Relaxed structures: P63/mmc InGaO3(0001) on I41/amd YPO4(110)

6 cells of InGaO3(0001) on 2 of YPO4(110), with [01-10] along [001]; the film is strained by +4.7% and −2.6% in the plane and −0.9% along its normal. The learned potential PET-MAD placed the film on the substrate, for up to three pairs of terminations. DFT then relaxed up to 6 Å on each side of the interface, with the rest of the substrate held and the rest of the film rigid, and the same atoms of each slab alone.

The interface (18 Ga, 18 In, 118 O, 16 P and 16 Y atoms), relaxed in r2SCAN+rVV10:
186
Lattice="3.1755 5.1166 0 -8.2444 5.1166 0 0 0 51.84" pbc="T T F"
O -1.206 1.251 6.723
O -1.315 3.856 6.712
O -3.741 6.368 6.723
O -3.85 8.972 6.712
P -1.267 2.556 7.516
P -3.801 7.673 7.516
Y -5.393 5.115 7.72
Y 0.317 5.115 7.72
O -2.545 2.28 8.407
O 0.002 2.838 8.418
O -5.079 7.397 8.407
O -2.533 7.955 8.418
O -3.781 4.772 9.235
O 1.929 4.772 9.235
O -7.004 5.463 9.23
O -1.294 5.463 9.23
Y -4.122 2.558 10.046
Y 1.588 2.558 10.046
P -0.001 0.001 10.076
P -2.536 5.117 10.076
O -0.208 1.264 10.925
O -2.325 3.852 10.921
O -2.742 6.381 10.925
O -4.86 8.969 10.921
O -5.175 3.855 11.642
O 0.535 3.855 11.642
O -5.603 6.378 11.642
O 0.107 6.378 11.642
Y -1.267 2.558 12.498
P -5.389 5.117 12.498
P 0.321 5.117 12.498
Y -3.802 7.675 12.498
O -6.617 4.753 13.35
O -0.907 4.753 13.35
O -4.162 5.481 13.35
O 1.548 5.481 13.35
O 0.36 2.194 14.073
O -2.895 2.922 14.073
O -2.174 7.311 14.073
O -5.429 8.039 14.073
Y 0 0 14.924
P -4.122 2.558 14.924
P 1.588 2.558 14.924
Y -2.534 5.117 14.924
O -4.341 3.82 15.775
O 1.369 3.82 15.775
O -6.438 6.413 15.775
O -0.728 6.413 15.775
O -1.049 1.297 16.499
O -1.486 3.82 16.499
O -3.583 6.413 16.499
O -4.02 8.936 16.499
P -1.267 2.558 17.35
Y -5.389 5.117 17.35
Y 0.321 5.117 17.35
P -3.802 7.675 17.35
O -2.495 2.194 18.201
O -0.04 2.922 18.201
O -5.029 7.311 18.201
O -2.574 8.039 18.201
O -3.762 4.753 18.925
O 1.948 4.753 18.925
O -7.017 5.481 18.925
O -1.307 5.481 18.925
P 0 0 19.776
Y -4.122 2.558 19.776
Y 1.588 2.558 19.776
P -2.534 5.117 19.776
O -0.211 1.264 20.63
O -2.32 3.85 20.629
O -2.757 6.378 20.64
O -4.841 8.968 20.627
O -5.615 6.386 21.339
O 0.122 6.354 21.317
O -5.189 3.845 21.381
O 0.579 3.822 21.374
Y -1.262 2.541 22.2
P -5.422 5.128 22.196
P 0.356 5.109 22.2
Y -3.821 7.686 22.239
O -0.889 4.731 23.027
O -6.653 4.78 23.049
O -4.224 5.512 23.075
O 1.57 5.51 23.052
O -5.582 8.189 23.715
O -2.931 2.863 23.753
O -2.158 7.205 23.862
O 0.254 2.246 23.979
Y -2.595 5.046 24.547
P 1.516 2.757 24.675
Y -8.088 5.132 24.746
P -0.885 7.498 24.685
O -0.533 6.195 25.434
O 1.248 4.09 25.452
O -4.322 3.507 25.672
O -6.336 6.78 25.689
O -4.159 8.905 26.04
O -1.74 3.91 26.252
O -3.608 5.877 26.314
Ga -0.165 4.678 26.574
Ga -4.627 7.31 26.64
Ga -3.448 4.205 27.244
O 0.441 4.573 28.294
O -5.032 7.711 28.428
O 0.211 1.017 28.503
O -4.975 4.421 28.5
O -2.653 2.925 28.557
O -2.283 6.053 28.689
In 2.393 4.451 29.446
In -0.629 2.701 29.467
In -6.12 6.105 29.47
In -3.073 7.841 29.488
In -0.395 6.198 29.58
In -3.318 4.493 29.974
O 1.323 2.817 30.511
O -3.933 9.525 30.532
O -1.299 4.406 30.639
O -4.259 6.249 30.65
O 1.498 6.153 30.563
O -4.41 2.763 30.67
O -0.634 2.672 32.541
Ga 1.292 2.709 32.54
O -3.382 4.378 32.541
Ga -1.456 4.415 32.54
O 2.328 4.378 32.541
O -6.13 6.083 32.541
Ga -4.204 6.12 32.54
O -0.42 6.083 32.541
Ga 1.506 6.12 32.54
O -3.168 7.789 32.541
Ga -1.242 7.826 32.54
Ga -3.99 9.531 32.54
O -1.641 1.047 34.485
O -4.389 2.752 34.485
O 1.321 2.752 34.485
O -7.137 4.458 34.485
O -1.427 4.458 34.485
O -4.176 6.163 34.485
In -0.59 2.739 35.521
In -3.338 4.445 35.521
In 2.371 4.445 35.521
In -6.087 6.15 35.521
In -0.377 6.15 35.521
In -3.125 7.856 35.521
O 0.246 1.021 36.558
O -2.502 2.726 36.558
O -5.25 4.432 36.558
O 0.46 4.432 36.558
O -2.288 6.137 36.558
O -5.036 7.843 36.558
Ga 0.272 1.062 38.502
Ga -2.476 2.768 38.502
O -0.55 2.803 38.502
Ga -5.224 4.473 38.502
O -3.298 4.509 38.502
Ga 0.485 4.473 38.502
O 2.411 4.509 38.502
O -6.047 6.214 38.502
Ga -2.263 6.179 38.502
O -0.337 6.214 38.502
Ga -5.011 7.884 38.502
O -3.085 7.92 38.502
O 0.25 1.03 40.405
O -2.498 2.735 40.405
O -5.246 4.441 40.405
O 0.442 4.402 40.493
O -2.307 6.107 40.493
O -5.055 7.813 40.493
In -0.615 2.701 41.41
In -3.363 4.407 41.41
In -6.111 6.112 41.41
In 2.399 4.488 41.537
In -0.349 6.194 41.537
In -3.098 7.899 41.537
O -1.625 1.073 42.485
O -4.373 2.779 42.485
O -7.122 4.484 42.485
O 1.268 2.668 42.606
O -1.48 4.374 42.606
O -4.228 6.08 42.606
Ga 1.048 2.311 44.377
Ga -1.7 4.017 44.377
Ga -4.448 5.722 44.377
O -0.377 3.08 45.129
O -3.125 4.785 45.129
O -5.874 6.491 45.129

The strained slab of P63/mmc InGaO3(0001) alone (18 Ga, 18 In and 54 O atoms), relaxed in r2SCAN+rVV10:
90
Lattice="3.1755 5.1166 0 -8.2444 5.1166 0 0 0 33.6" pbc="T T F"
O 2.145 4.08 7.218
O -0.603 5.785 7.218
O -3.351 7.491 7.218
Ga 0.727 4.862 7.963
Ga -2.021 6.567 7.963
Ga -4.769 8.273 7.963
O 0.497 4.491 9.727
O -2.251 6.197 9.727
O -5 7.902 9.727
O 0.213 0.967 9.834
O -2.535 2.673 9.834
O -5.283 4.378 9.834
In -0.631 2.674 10.786
In -3.379 4.38 10.786
In -6.127 6.085 10.786
In 2.381 4.461 10.924
In -0.367 6.167 10.924
In -3.115 7.872 10.924
O 1.325 2.76 11.836
O -1.423 4.465 11.836
O -4.171 6.171 11.836
O 1.519 6.139 11.924
O -1.229 7.844 11.925
O -3.977 9.55 11.925
O -0.642 2.659 13.825
Ga 1.284 2.695 13.824
O -3.39 4.364 13.825
Ga -1.464 4.401 13.824
O 2.32 4.364 13.825
O -6.138 6.07 13.825
Ga -4.212 6.106 13.824
O -0.428 6.07 13.825
Ga 1.498 6.106 13.824
O -3.176 7.775 13.825
Ga -1.25 7.812 13.824
Ga -3.998 9.517 13.824
O -1.649 1.033 15.769
O -4.397 2.739 15.769
O 1.313 2.739 15.769
O -7.145 4.444 15.769
O -1.436 4.444 15.769
O -4.184 6.15 15.769
In -0.598 2.725 16.804
In -3.347 4.431 16.804
In 2.363 4.431 16.804
In -6.095 6.136 16.804
In -0.385 6.136 16.804
In -3.133 7.842 16.804
O 0.238 1.007 17.842
O -2.51 2.713 17.842
O -5.258 4.418 17.842
O 0.452 4.418 17.842
O -2.296 6.124 17.842
O -5.044 7.829 17.842
Ga 0.264 1.048 19.786
Ga -2.484 2.754 19.786
O -0.558 2.789 19.786
Ga -5.233 4.459 19.786
O -3.307 4.495 19.786
Ga 0.477 4.459 19.786
O 2.403 4.495 19.786
O -6.055 6.2 19.786
Ga -2.271 6.165 19.786
O -0.345 6.2 19.786
Ga -5.019 7.87 19.786
O -3.093 7.906 19.786
O 0.242 1.016 21.689
O -2.506 2.721 21.689
O -5.254 4.427 21.689
O 0.433 4.388 21.777
O -2.315 6.093 21.777
O -5.063 7.799 21.777
In -0.623 2.688 22.694
In -3.371 4.393 22.694
In -6.119 6.099 22.694
In 2.391 4.474 22.82
In -0.357 6.18 22.82
In -3.106 7.886 22.82
O -1.633 1.059 23.769
O -4.381 2.765 23.769
O -7.13 4.47 23.769
O 1.26 2.655 23.89
O -1.488 4.36 23.89
O -4.236 6.066 23.89
Ga 1.04 2.297 25.661
Ga -1.708 4.003 25.661
Ga -4.456 5.708 25.661
O -0.385 3.066 26.413
O -3.134 4.771 26.413
O -5.882 6.477 26.413
